Relaxed structures: F-43m GaAs(110) on F-43m AlP(110)

1 cell of GaAs(110) on 1 of AlP(110), with [1-10] along [1-10]; the film is strained by −3.3% and −3.3% in the plane and +2.1% along its normal. The learned potential PET-MAD placed the film on the substrate, for up to three pairs of terminations. DFT then relaxed up to 6 Å on each side of the interface, with the rest of the substrate held and the rest of the film rigid, and the same atoms of each slab alone.

The strained slab of F-43m GaAs(110) alone (12 As and 12 Ga atoms), relaxed in r2SCAN+rVV10:
24
Lattice="3.8633 0 0 0 5.4636 0 0 0 36" pbc="T T F"
As 0.012 1.191 6.497
Ga 1.944 2.396 7.205
Ga 0.013 0.104 8.715
As 1.945 4.135 8.854
As 0.014 1.373 10.83
Ga 1.945 2.795 10.888
Ga 0.015 0.079 12.9
As 1.947 4.133 12.9
As 0.015 1.401 14.939
Ga 1.946 2.811 14.939
Ga 0.015 0.079 16.979
As 1.947 4.133 16.979
As 0.015 1.401 19.018
Ga 1.946 2.811 19.018
Ga 0.015 0.079 21.057
As 1.947 4.133 21.057
As 0.015 1.401 23.097
Ga 1.946 2.811 23.097
Ga 0.017 0.061 25.109
As 1.948 4.105 25.157
As 0.018 1.401 27.137
Ga 1.951 2.826 27.273
Ga 0.01 5.125 28.789
As 1.943 3.919 29.489
